Relaxed crystal structures

TiSi15Se16S16 (P1), relaxed in vdW-DF3-opt2:
{"group": "P1", "cell": {"a": 13.247, "b": 9.804, "c": 9.81, "alpha": 78.5, "beta": 101.35, "gamma": 77.95}, "sites": [["Ti", "1a", 0.0652, -0.0091, 0.1271], ["Si", "1a", 0.5652, 0.0013, 0.13], ["Si", "1a", 0.0648, 0.4966, 0.6318], ["Si", "1a", 0.5651, 0.502, 0.6302], ["Si", "1a", 0.4346, 1.0007, 0.8688], ["Si", "1a", 0.9318, 0.996, 0.8642], ["Si", "1a", 0.4351, 0.5008, 0.3692], ["Si", "1a", 0.9348, 0.4953, 0.3698], ["Si", "1a", 0.4341, 0.1336, 0.5002], ["Si", "1a", 0.9371, 0.1265, 0.4986], ["Si", "1a", 0.4354, 0.632, 0.0007], ["Si", "1a", 0.9334, 0.629, 0.0013], ["Si", "1a", 0.0663, 0.8603, 0.5005], ["Si", "1a", 0.5643, 0.87, 0.4979], ["Si", "1a", 0.0667, 0.3676, 1.0007], ["Si", "1a", 0.5658, 0.3691, 0.9977], ["Se", "1a", 0.1401, 0.7829, 0.3281], ["Se", "1a", 0.6366, 0.8007, 0.3207], ["Se", "1a", 0.1374, 0.2974, 0.8225], ["Se", "1a", 0.6377, 0.3009, 0.8196], ["Se", "1a", 0.3627, 0.2017, 0.6786], ["Se", "1a", 0.864, 0.1976, 0.6749], ["Se", "1a", 0.3634, 0.7012, 0.1781], ["Se", "1a", 0.8616, 0.6965, 0.1797], ["Se", "1a", 0.3619, 0.824, 0.8016], ["Se", "1a", 0.8589, 0.8181, 0.8004], ["Se", "1a", 0.3619, 0.3254, 0.3011], ["Se", "1a", 0.8636, 0.3186, 0.3], ["Se", "1a", 0.141, 0.1778, 0.1975], ["Se", "1a", 0.6379, 0.1777, 0.1977], ["Se", "1a", 0.1349, 0.673, 0.7038], ["Se", "1a", 0.6366, 0.6792, 0.6981], ["S", "1a", 0.1082, 0.0462, 0.5588], ["S", "1a", 0.6053, 0.0531, 0.5629], ["S", "1a", 0.1045, 0.5541, 0.0629], ["S", "1a", 0.6066, 0.552, 0.0635], ["S", "1a", 0.3931, 0.9505, 0.435], ["S", "1a", 0.8951, 0.943, 0.4361], ["S", "1a", 0.3946, 0.4492, 0.9348], ["S", "1a", 0.895, 0.4445, 0.9373], ["S", "1a", 0.3941, 0.5678, 0.5522], ["S", "1a", 0.8935, 0.5622, 0.5527], ["S", "1a", 0.3941, 0.0679, 0.052], ["S", "1a", 0.8856, 0.0644, 0.0438], ["S", "1a", 0.1056, 0.4282, 0.449], ["S", "1a", 0.6063, 0.4355, 0.447], ["S", "1a", 0.1039, 0.9284, 0.9309], ["S", "1a", 0.6057, 0.9344, 0.9467]]}

Si31P2Se31S32 (P1), relaxed in vdW-DF3-opt2:
{"group": "P1", "cell": {"a": 13.252, "b": 15.122, "c": 12.337, "alpha": 90.03, "beta": 108.86, "gamma": 90.12}, "sites": [["P", "1a", 0.0658, 0.0663, 0.0642], ["P", "1a", 0.1416, 0.5586, 0.7671], ["Si", "1a", 0.5659, 0.0655, 0.0669], ["Si", "1a", 0.0663, 0.5688, 0.0661], ["Si", "1a", 0.5631, 0.5654, 0.0665], ["Si", "1a", 0.0669, 0.0652, 0.563], ["Si", "1a", 0.5669, 0.0656, 0.5667], ["Si", "1a", 0.0691, 0.5654, 0.5815], ["Si", "1a", 0.5657, 0.5662, 0.5665], ["Si", "1a", 0.4348, 0.4345, 0.4345], ["Si", "1a", 0.9376, 0.4374, 0.4355], ["Si", "1a", 0.4358, 0.9328, 0.4351], ["Si", "1a", 0.9346, 0.9339, 0.4326], ["Si", "1a", 0.4302, 0.4352, 0.9325], ["Si", "1a", 0.9354, 0.4362, 0.9335], ["Si", "1a", 0.4343, 0.9334, 0.9339], ["Si", "1a", 0.9314, 0.9322, 0.9291], ["Si", "1a", 0.4346, 0.3162, 0.1849], ["Si", "1a", 0.9333, 0.3184, 0.1818], ["Si", "1a", 0.4344, 0.8147, 0.1837], ["Si", "1a", 0.9355, 0.8152, 0.1854], ["Si", "1a", 0.4346, 0.3168, 0.6851], ["Si", "1a", 0.9342, 0.3178, 0.6828], ["Si", "1a", 0.434, 0.8145, 0.684], ["Si", "1a", 0.9375, 0.8144, 0.6858], ["Si", "1a", 0.0639, 0.1883, 0.3147], ["Si", "1a", 0.5662, 0.1845, 0.317], ["Si", "1a", 0.0661, 0.6839, 0.3201], ["Si", "1a", 0.5653, 0.6836, 0.3167], ["Si", "1a", 0.0639, 0.1836, 0.8091], ["Si", "1a", 0.566, 0.185, 0.8168], ["Si", "1a", 0.0708, 0.6765, 0.8105], ["Si", "1a", 0.5644, 0.6835, 0.8163], ["Se", "1a", 0.1355, 0.0619, 0.2576], ["Se", "1a", 0.6382, 0.0609, 0.2636], ["Se", "1a", 0.1364, 0.561, 0.263], ["Se", "1a", 0.6377, 0.5605, 0.2629], ["Se", "1a", 0.1402, 0.061, 0.7605], ["Se", "1a", 0.6382, 0.0611, 0.764], ["Se", "1a", 0.6372, 0.5603, 0.7631], ["Se", "1a", 0.3616, 0.4391, 0.2378], ["Se", "1a", 0.8618, 0.44, 0.2375], ["Se", "1a", 0.3642, 0.939, 0.2384], ["Se", "1a", 0.8618, 0.9393, 0.2359], ["Se", "1a", 0.3572, 0.4382, 0.736], ["Se", "1a", 0.8612, 0.4397, 0.7367], ["Se", "1a", 0.363, 0.939, 0.7374], ["Se", "1a", 0.8627, 0.9408, 0.7353], ["Se", "1a", 0.3639, 0.3102, 0.4882], ["Se", "1a", 0.8654, 0.3111, 0.4869], ["Se", "1a", 0.3617, 0.81, 0.4871], ["Se", "1a", 0.8628, 0.8119, 0.4881], ["Se", "1a", 0.3616, 0.3096, 0.9885], ["Se", "1a", 0.8627, 0.3115, 0.9857], ["Se", "1a", 0.3605, 0.8106, 0.987], ["Se", "1a", 0.8622, 0.811, 0.9869], ["Se", "1a", 0.1369, 0.1869, 0.0111], ["Se", "1a", 0.639, 0.1889, 0.0137], ["Se", "1a", 0.1353, 0.6918, 0.0102], ["Se", "1a", 0.6364, 0.6888, 0.0129], ["Se", "1a", 0.1426, 0.1876, 0.5101], ["Se", "1a", 0.6389, 0.1895, 0.5137], ["Se", "1a", 0.1365, 0.6892, 0.5149], ["Se", "1a", 0.638, 0.6898, 0.513], ["S", "1a", 0.1057, 0.3108, 0.2543], ["S", "1a", 0.6059, 0.3096, 0.2577], ["S", "1a", 0.1056, 0.8095, 0.2575], ["S", "1a", 0.6055, 0.8087, 0.2567], ["S", "1a", 0.1064, 0.3102, 0.7594], ["S", "1a", 0.6061, 0.3101, 0.7581], ["S", "1a", 0.1063, 0.8117, 0.7615], ["S", "1a", 0.6052, 0.8086, 0.7569], ["S", "1a", 0.3949, 0.1907, 0.2445], ["S", "1a", 0.8941, 0.1917, 0.2415], ["S", "1a", 0.3939, 0.69, 0.243], ["S", "1a", 0.8939, 0.6911, 0.2432], ["S", "1a", 0.395, 0.1909, 0.7441], ["S", "1a", 0.8939, 0.1906, 0.7404], ["S", "1a", 0.3932, 0.6899, 0.7432], ["S", "1a", 0.8956, 0.6911, 0.742], ["S", "1a", 0.3955, 0.0581, 0.4942], ["S", "1a", 0.8961, 0.0599, 0.4923], ["S", "1a", 0.3943, 0.5592, 0.4939], ["S", "1a", 0.8952, 0.5596, 0.4948], ["S", "1a", 0.3947, 0.0588, 0.9934], ["S", "1a", 0.8993, 0.0613, 0.9936], ["S", "1a", 0.3917, 0.5601, 0.9928], ["S", "1a", 0.8942, 0.56, 0.993], ["S", "1a", 0.1058, 0.4421, 0.0081], ["S", "1a", 0.6017, 0.4404, 0.0056], ["S", "1a", 0.1058, 0.9454, 0.0065], ["S", "1a", 0.6057, 0.9403, 0.0078], ["S", "1a", 0.1071, 0.4427, 0.5081], ["S", "1a", 0.606, 0.4414, 0.5066], ["S", "1a", 0.1068, 0.9416, 0.5016], ["S", "1a", 0.6071, 0.9405, 0.508]]}

Si31P2Se31S32 (P1), relaxed in optB86b-vdW:
{"group": "P1", "cell": {"a": 13.284, "b": 15.251, "c": 12.359, "alpha": 90.03, "beta": 108.38, "gamma": 90.11}, "sites": [["P", "1a", 0.065, 0.0665, 0.0628], ["P", "1a", 0.1403, 0.5598, 0.7648], ["Si", "1a", 0.565, 0.0657, 0.0653], ["Si", "1a", 0.0654, 0.569, 0.0645], ["Si", "1a", 0.5623, 0.5656, 0.0649], ["Si", "1a", 0.066, 0.0652, 0.5614], ["Si", "1a", 0.566, 0.0658, 0.5651], ["Si", "1a", 0.0683, 0.5657, 0.5801], ["Si", "1a", 0.5648, 0.5663, 0.5649], ["Si", "1a", 0.4357, 0.4346, 0.4359], ["Si", "1a", 0.9386, 0.4375, 0.4371], ["Si", "1a", 0.4366, 0.933, 0.4364], ["Si", "1a", 0.9354, 0.934, 0.434], ["Si", "1a", 0.4314, 0.4352, 0.9339], ["Si", "1a", 0.9363, 0.4363, 0.9349], ["Si", "1a", 0.4352, 0.9336, 0.9352], ["Si", "1a", 0.9323, 0.9323, 0.9305], ["Si", "1a", 0.4354, 0.3164, 0.1862], ["Si", "1a", 0.9341, 0.3186, 0.1831], ["Si", "1a", 0.4352, 0.8149, 0.1851], ["Si", "1a", 0.9365, 0.8154, 0.1869], ["Si", "1a", 0.4354, 0.317, 0.6864], ["Si", "1a", 0.9351, 0.3179, 0.6842], ["Si", "1a", 0.4349, 0.8148, 0.6854], ["Si", "1a", 0.9383, 0.8146, 0.6873], ["Si", "1a", 0.063, 0.1884, 0.3131], ["Si", "1a", 0.5653, 0.1846, 0.3153], ["Si", "1a", 0.0653, 0.684, 0.3186], ["Si", "1a", 0.5644, 0.6838, 0.3151], ["Si", "1a", 0.0629, 0.1836, 0.8075], ["Si", "1a", 0.5651, 0.1851, 0.8152], ["Si", "1a", 0.0698, 0.6767, 0.8089], ["Si", "1a", 0.5636, 0.6837, 0.8147], ["Se", "1a", 0.1344, 0.0631, 0.2552], ["Se", "1a", 0.6368, 0.062, 0.2611], ["Se", "1a", 0.135, 0.5621, 0.2605], ["Se", "1a", 0.6363, 0.5616, 0.2605], ["Se", "1a", 0.1388, 0.0621, 0.7581], ["Se", "1a", 0.6368, 0.0622, 0.7614], ["Se", "1a", 0.6359, 0.5615, 0.7606], ["Se", "1a", 0.3629, 0.4383, 0.24], ["Se", "1a", 0.8633, 0.4392, 0.2399], ["Se", "1a", 0.3654, 0.9382, 0.2405], ["Se", "1a", 0.8632, 0.9386, 0.2381], ["Se", "1a", 0.3588, 0.4375, 0.7383], ["Se", "1a", 0.8627, 0.4388, 0.739], ["Se", "1a", 0.3644, 0.9382, 0.7396], ["Se", "1a", 0.8641, 0.9401, 0.7376], ["Se", "1a", 0.3652, 0.3114, 0.4904], ["Se", "1a", 0.8669, 0.3122, 0.4891], ["Se", "1a", 0.3631, 0.8112, 0.4894], ["Se", "1a", 0.8639, 0.8131, 0.4904], ["Se", "1a", 0.363, 0.3108, 0.9906], ["Se", "1a", 0.864, 0.3126, 0.9879], ["Se", "1a", 0.3618, 0.8118, 0.9892], ["Se", "1a", 0.8637, 0.8122, 0.9892], ["Se", "1a", 0.1353, 0.186, 0.0087], ["Se", "1a", 0.6377, 0.188, 0.0113], ["Se", "1a", 0.1338, 0.691, 0.0079], ["Se", "1a", 0.6351, 0.688, 0.0105], ["Se", "1a", 0.1414, 0.1866, 0.5075], ["Se", "1a", 0.6375, 0.1887, 0.5112], ["Se", "1a", 0.1352, 0.6884, 0.5125], ["Se", "1a", 0.6366, 0.6889, 0.5106], ["S", "1a", 0.1056, 0.3102, 0.2539], ["S", "1a", 0.6058, 0.309, 0.2572], ["S", "1a", 0.1057, 0.8089, 0.2571], ["S", "1a", 0.6054, 0.8081, 0.2562], ["S", "1a", 0.1064, 0.3093, 0.7591], ["S", "1a", 0.6061, 0.3094, 0.7577], ["S", "1a", 0.1062, 0.811, 0.761], ["S", "1a", 0.6053, 0.808, 0.7565], ["S", "1a", 0.3948, 0.1917, 0.2446], ["S", "1a", 0.8941, 0.1926, 0.2417], ["S", "1a", 0.3939, 0.691, 0.2432], ["S", "1a", 0.8939, 0.6921, 0.2434], ["S", "1a", 0.395, 0.1918, 0.7443], ["S", "1a", 0.8939, 0.1914, 0.7406], ["S", "1a", 0.3933, 0.6909, 0.7434], ["S", "1a", 0.8956, 0.6921, 0.7422], ["S", "1a", 0.3955, 0.0576, 0.4943], ["S", "1a", 0.8961, 0.0593, 0.4924], ["S", "1a", 0.3944, 0.5586, 0.494], ["S", "1a", 0.8953, 0.559, 0.495], ["S", "1a", 0.3947, 0.0583, 0.9935], ["S", "1a", 0.8994, 0.0606, 0.9941], ["S", "1a", 0.3919, 0.5594, 0.993], ["S", "1a", 0.8942, 0.5593, 0.9932], ["S", "1a", 0.1058, 0.443, 0.0077], ["S", "1a", 0.602, 0.4413, 0.0053], ["S", "1a", 0.1058, 0.9463, 0.0061], ["S", "1a", 0.6056, 0.9413, 0.0074], ["S", "1a", 0.1072, 0.4436, 0.5079], ["S", "1a", 0.606, 0.4423, 0.5062], ["S", "1a", 0.1067, 0.9423, 0.5015], ["S", "1a", 0.607, 0.9415, 0.5075]]}

Si15AsSe16S16 (P1), relaxed in vdW-DF3-opt2:
{"group": "P1", "cell": {"a": 13.25, "b": 15.162, "c": 12.359, "alpha": 90.2, "beta": 108.32, "gamma": 90.56}, "sites": [["As", "1a", 0.0693, 0.0704, 0.0688], ["As", "1a", 0.1849, 0.5592, 0.5901], ["Si", "1a", 0.5665, 0.0649, 0.0665], ["Si", "1a", 0.0629, 0.5696, 0.0667], ["Si", "1a", 0.5632, 0.5665, 0.0674], ["Si", "1a", 0.0652, 0.0669, 0.5646], ["Si", "1a", 0.5679, 0.0641, 0.5659], ["Si", "1a", 0.5691, 0.5678, 0.5639], ["Si", "1a", 0.4399, 0.433, 0.4362], ["Si", "1a", 0.9244, 0.4523, 0.4448], ["Si", "1a", 0.4345, 0.9317, 0.4357], ["Si", "1a", 0.9327, 0.9353, 0.433], ["Si", "1a", 0.4368, 0.4318, 0.9382], ["Si", "1a", 0.9355, 0.4345, 0.9353], ["Si", "1a", 0.4339, 0.933, 0.9346], ["Si", "1a", 0.931, 0.9318, 0.9289], ["Si", "1a", 0.4381, 0.3134, 0.1881], ["Si", "1a", 0.9334, 0.3227, 0.1884], ["Si", "1a", 0.4334, 0.8145, 0.1839], ["Si", "1a", 0.9306, 0.8149, 0.1825], ["Si", "1a", 0.4412, 0.3122, 0.6861], ["Si", "1a", 0.9358, 0.3203, 0.6821], ["Si", "1a", 0.431, 0.8149, 0.6829], ["Si", "1a", 0.935, 0.813, 0.6816], ["Si", "1a", 0.0633, 0.1925, 0.319], ["Si", "1a", 0.5686, 0.1831, 0.3181], ["Si", "1a", 0.058, 0.6837, 0.3158], ["Si", "1a", 0.5655, 0.6848, 0.3143], ["Si", "1a", 0.067, 0.1887, 0.8097], ["Si", "1a", 0.5703, 0.1823, 0.8174], ["Si", "1a", 0.0651, 0.6815, 0.812], ["Si", "1a", 0.5623, 0.6839, 0.8137], ["Se", "1a", 0.1389, 0.0663, 0.2721], ["Se", "1a", 0.6386, 0.06, 0.262], ["Se", "1a", 0.1347, 0.5634, 0.2624], ["Se", "1a", 0.6415, 0.5641, 0.2616], ["Se", "1a", 0.1392, 0.0642, 0.7608], ["Se", "1a", 0.6396, 0.0583, 0.7623], ["Se", "1a", 0.1389, 0.5564, 0.7704], ["Se", "1a", 0.6371, 0.5627, 0.7599], ["Se", "1a", 0.3651, 0.4359, 0.2406], ["Se", "1a", 0.861, 0.4425, 0.2431], ["Se", "1a", 0.3622, 0.9374, 0.24], ["Se", "1a", 0.8616, 0.9399, 0.2369], ["Se", "1a", 0.3686, 0.4334, 0.7424], ["Se", "1a", 0.8673, 0.4431, 0.7403], ["Se", "1a", 0.3614, 0.9383, 0.7393], ["Se", "1a", 0.865, 0.9388, 0.7347], ["Se", "1a", 0.3679, 0.3091, 0.4907], ["Se", "1a", 0.8709, 0.3115, 0.4898], ["Se", "1a", 0.3565, 0.8106, 0.4875], ["Se", "1a", 0.86, 0.8118, 0.4855], ["Se", "1a", 0.3675, 0.3056, 0.9921], ["Se", "1a", 0.8668, 0.3101, 0.9922], ["Se", "1a", 0.3597, 0.8105, 0.9881], ["Se", "1a", 0.8583, 0.8112, 0.9853], ["Se", "1a", 0.1452, 0.1964, 0.0083], ["Se", "1a", 0.6413, 0.1877, 0.0133], ["Se", "1a", 0.1315, 0.6938, 0.0095], ["Se", "1a", 0.6328, 0.6903, 0.009], ["Se", "1a", 0.143, 0.1892, 0.5134], ["Se", "1a", 0.6423, 0.1871, 0.5138], ["Se", "1a", 0.1062, 0.6982, 0.5088], ["Se", "1a", 0.634, 0.6948, 0.51], ["S", "1a", 0.1061, 0.3129, 0.2559], ["S", "1a", 0.6087, 0.3083, 0.2596], ["S", "1a", 0.1001, 0.8092, 0.256], ["S", "1a", 0.6039, 0.8105, 0.2541], ["S", "1a", 0.1089, 0.3137, 0.7565], ["S", "1a", 0.6118, 0.3069, 0.7583], ["S", "1a", 0.1059, 0.8079, 0.7541], ["S", "1a", 0.6016, 0.8092, 0.7538], ["S", "1a", 0.3976, 0.1885, 0.2477], ["S", "1a", 0.8946, 0.1943, 0.246], ["S", "1a", 0.3941, 0.6892, 0.2422], ["S", "1a", 0.887, 0.69, 0.2362], ["S", "1a", 0.3997, 0.1875, 0.745], ["S", "1a", 0.8977, 0.1944, 0.7455], ["S", "1a", 0.3909, 0.6904, 0.7436], ["S", "1a", 0.8935, 0.6909, 0.7432], ["S", "1a", 0.3969, 0.0569, 0.4965], ["S", "1a", 0.8951, 0.0613, 0.4927], ["S", "1a", 0.3982, 0.5586, 0.4909], ["S", "1a", 0.8623, 0.5594, 0.4943], ["S", "1a", 0.3956, 0.058, 0.9954], ["S", "1a", 0.8922, 0.0593, 0.9885], ["S", "1a", 0.3924, 0.5558, 0.9935], ["S", "1a", 0.8926, 0.5581, 0.9952], ["S", "1a", 0.1066, 0.4458, 0.0082], ["S", "1a", 0.6066, 0.4416, 0.0098], ["S", "1a", 0.1043, 0.9396, 0.0049], ["S", "1a", 0.6048, 0.9402, 0.0056], ["S", "1a", 0.0971, 0.4386, 0.4975], ["S", "1a", 0.6102, 0.4433, 0.505], ["S", "1a", 0.1043, 0.9424, 0.5046], ["S", "1a", 0.6055, 0.939, 0.5056]]}

GeSi16Se15S16 (P1), relaxed in vdW-DF3-opt2:
{"group": "P1", "cell": {"a": 12.921, "b": 9.723, "c": 9.974, "alpha": 77.9, "beta": 100.25, "gamma": 78.69}, "sites": [["Si", "1a", 0.0652, -0.0091, 0.1271], ["Si", "1a", 0.5544, -0.0209, 0.1303], ["Si", "1a", 0.0586, 0.4921, 0.6262], ["Si", "1a", 0.5663, 0.4818, 0.6448], ["Si", "1a", 0.43, 1.0002, 0.8614], ["Si", "1a", 0.9363, 0.9883, 0.8706], ["Si", "1a", 0.447, 0.4788, 0.3825], ["Si", "1a", 0.9289, 0.4906, 0.3689], ["Si", "1a", 0.4303, 0.119, 0.4975], ["Si", "1a", 0.9337, 0.1195, 0.5019], ["Si", "1a", 0.4515, 0.627, 0.0028], ["Si", "1a", 0.9308, 0.6234, 0.0028], ["Si", "1a", 0.0647, 0.8574, 0.4921], ["Si", "1a", 0.5465, 0.8416, 0.4887], ["Si", "1a", 0.0611, 0.361, 0.9944], ["Si", "1a", 0.5675, 0.3491, 1.0073], ["Se", "1a", 0.1349, 0.7884, 0.3137], ["Ge", "1a", 0.6112, 0.7386, 0.3027], ["Se", "1a", 0.1307, 0.2927, 0.8157], ["Se", "1a", 0.6284, 0.2759, 0.826], ["Se", "1a", 0.3611, 0.1986, 0.6715], ["Se", "1a", 0.8653, 0.188, 0.6813], ["Se", "1a", 0.4119, 0.7011, 0.2059], ["Se", "1a", 0.8601, 0.6926, 0.181], ["Se", "1a", 0.3606, 0.8114, 0.8094], ["Se", "1a", 0.8587, 0.8131, 0.8059], ["Se", "1a", 0.3633, 0.3171, 0.3003], ["Se", "1a", 0.8575, 0.3098, 0.3056], ["Se", "1a", 0.1364, 0.1717, 0.1913], ["Se", "1a", 0.6345, 0.1563, 0.2002], ["Se", "1a", 0.1363, 0.6679, 0.6895], ["Se", "1a", 0.6265, 0.6696, 0.7041], ["S", "1a", 0.1079, 0.0423, 0.5534], ["S", "1a", 0.6016, 0.0262, 0.5464], ["S", "1a", 0.105, 0.545, 0.0571], ["S", "1a", 0.623, 0.533, 0.0562], ["S", "1a", 0.372, 0.9413, 0.4456], ["S", "1a", 0.8904, 0.9355, 0.4384], ["S", "1a", 0.3938, 0.4457, 0.9571], ["S", "1a", 0.8871, 0.4389, 0.9414], ["S", "1a", 0.3933, 0.5559, 0.5509], ["S", "1a", 0.8844, 0.5593, 0.5477], ["S", "1a", 0.3814, 0.0719, 0.0349], ["S", "1a", 0.8918, 0.0581, 0.0486], ["S", "1a", 0.1023, 0.4231, 0.4475], ["S", "1a", 0.6167, 0.399, 0.4736], ["S", "1a", 0.1101, 0.922, 0.9488], ["S", "1a", 0.6012, 0.9262, 0.9416]]}

Si31P2Se32S31 (P1), relaxed in vdW-DF3-opt2:
{"group": "P1", "cell": {"a": 13.199, "b": 15.195, "c": 12.331, "alpha": 89.99, "beta": 108.43, "gamma": 90.24}, "sites": [["P", "1a", 0.0659, 0.0663, 0.064], ["P", "1a", 0.8788, 0.5646, 0.4901], ["Si", "1a", 0.5656, 0.0661, 0.0664], ["Si", "1a", 0.0642, 0.566, 0.0672], ["Si", "1a", 0.5631, 0.5656, 0.0661], ["Si", "1a", 0.0665, 0.065, 0.5623], ["Si", "1a", 0.5661, 0.0662, 0.5658], ["Si", "1a", 0.0525, 0.5673, 0.5618], ["Si", "1a", 0.5654, 0.5667, 0.5654], ["Si", "1a", 0.4358, 0.4346, 0.4352], ["Si", "1a", 0.9306, 0.4406, 0.4369], ["Si", "1a", 0.4358, 0.9333, 0.4353], ["Si", "1a", 0.9348, 0.9336, 0.4336], ["Si", "1a", 0.4323, 0.4343, 0.9338], ["Si", "1a", 0.9362, 0.4335, 0.9313], ["Si", "1a", 0.4348, 0.9339, 0.9342], ["Si", "1a", 0.9314, 0.9325, 0.9302], ["Si", "1a", 0.4353, 0.3162, 0.186], ["Si", "1a", 0.9321, 0.3167, 0.1809], ["Si", "1a", 0.4348, 0.8149, 0.1843], ["Si", "1a", 0.9354, 0.8148, 0.1865], ["Si", "1a", 0.4345, 0.3166, 0.6849], ["Si", "1a", 0.9344, 0.3163, 0.6789], ["Si", "1a", 0.4344, 0.8147, 0.6841], ["Si", "1a", 0.9353, 0.8156, 0.6851], ["Si", "1a", 0.0633, 0.1874, 0.3132], ["Si", "1a", 0.5664, 0.1851, 0.3169], ["Si", "1a", 0.0651, 0.6843, 0.3207], ["Si", "1a", 0.565, 0.6839, 0.3157], ["Si", "1a", 0.0632, 0.1833, 0.8085], ["Si", "1a", 0.5656, 0.1856, 0.8163], ["Si", "1a", 0.0663, 0.6842, 0.8174], ["Si", "1a", 0.5649, 0.6836, 0.8155], ["Se", "1a", 0.1358, 0.0615, 0.2564], ["Se", "1a", 0.6377, 0.0618, 0.2625], ["Se", "1a", 0.1341, 0.5608, 0.2631], ["Se", "1a", 0.6379, 0.5615, 0.2616], ["Se", "1a", 0.1391, 0.0609, 0.7593], ["Se", "1a", 0.6369, 0.062, 0.7628], ["Se", "1a", 0.1405, 0.566, 0.7611], ["Se", "1a", 0.6379, 0.5614, 0.7615], ["Se", "1a", 0.3622, 0.4386, 0.2389], ["Se", "1a", 0.861, 0.4366, 0.2366], ["Se", "1a", 0.3646, 0.9387, 0.239], ["Se", "1a", 0.8623, 0.9387, 0.2375], ["Se", "1a", 0.3596, 0.4383, 0.7378], ["Se", "1a", 0.8678, 0.4413, 0.735], ["Se", "1a", 0.3632, 0.9384, 0.7381], ["Se", "1a", 0.8621, 0.941, 0.7362], ["Se", "1a", 0.3644, 0.3105, 0.4888], ["Se", "1a", 0.8682, 0.3059, 0.4854], ["Se", "1a", 0.3615, 0.8109, 0.4878], ["Se", "1a", 0.864, 0.8104, 0.4888], ["Se", "1a", 0.3629, 0.3093, 0.9899], ["Se", "1a", 0.8652, 0.3086, 0.9843], ["Se", "1a", 0.3614, 0.8112, 0.9879], ["Se", "1a", 0.862, 0.8116, 0.9882], ["Se", "1a", 0.1372, 0.1861, 0.01], ["Se", "1a", 0.6388, 0.1891, 0.0127], ["Se", "1a", 0.1353, 0.6906, 0.014], ["Se", "1a", 0.6359, 0.6888, 0.0116], ["Se", "1a", 0.1424, 0.1865, 0.508], ["Se", "1a", 0.6393, 0.1892, 0.5131], ["Se", "1a", 0.14, 0.6886, 0.5142], ["Se", "1a", 0.6341, 0.6918, 0.5116], ["S", "1a", 0.1053, 0.3093, 0.2529], ["S", "1a", 0.6068, 0.3098, 0.258], ["S", "1a", 0.1059, 0.8087, 0.2568], ["S", "1a", 0.606, 0.8086, 0.2561], ["S", "1a", 0.1074, 0.3079, 0.7569], ["S", "1a", 0.6062, 0.3104, 0.7578], ["S", "1a", 0.1056, 0.8128, 0.7626], ["S", "1a", 0.6058, 0.8087, 0.7566], ["S", "1a", 0.3948, 0.1912, 0.2453], ["S", "1a", 0.8937, 0.1892, 0.2398], ["S", "1a", 0.3932, 0.6905, 0.2425], ["S", "1a", 0.8928, 0.6921, 0.2465], ["S", "1a", 0.3943, 0.1916, 0.7445], ["S", "1a", 0.8934, 0.191, 0.7411], ["S", "1a", 0.3935, 0.6902, 0.7429], ["S", "1a", 0.8938, 0.6927, 0.7452], ["S", "1a", 0.3946, 0.0579, 0.4939], ["S", "1a", 0.8953, 0.0587, 0.4928], ["S", "1a", 0.3938, 0.5581, 0.4945], ["S", "1a", 0.3942, 0.0586, 0.9931], ["S", "1a", 0.8989, 0.0608, 0.9942], ["S", "1a", 0.3915, 0.5583, 0.9933], ["S", "1a", 0.8931, 0.557, 0.991], ["S", "1a", 0.1073, 0.4424, 0.0074], ["S", "1a", 0.6036, 0.4412, 0.0064], ["S", "1a", 0.1058, 0.9459, 0.0059], ["S", "1a", 0.6062, 0.9415, 0.0076], ["S", "1a", 0.1034, 0.4431, 0.5085], ["S", "1a", 0.6072, 0.4429, 0.5057], ["S", "1a", 0.107, 0.9414, 0.5022], ["S", "1a", 0.6073, 0.9416, 0.5078]]}
